Relaxed crystal structures

Y2SiSe (Cmcm), relaxed in r2SCAN+rVV10:
{"group": "Cmcm", "cell": {"a": 4.131, "b": 22.178, "c": 3.958}, "sites": [["Y", "4c", 0, 0.0641, 0.25], ["Y", "4c", 0, 0.3274, 0.25], ["Si", "4c", 0, 0.4606, 0.25], ["Se", "4c", 0, 0.1931, 0.25]]}
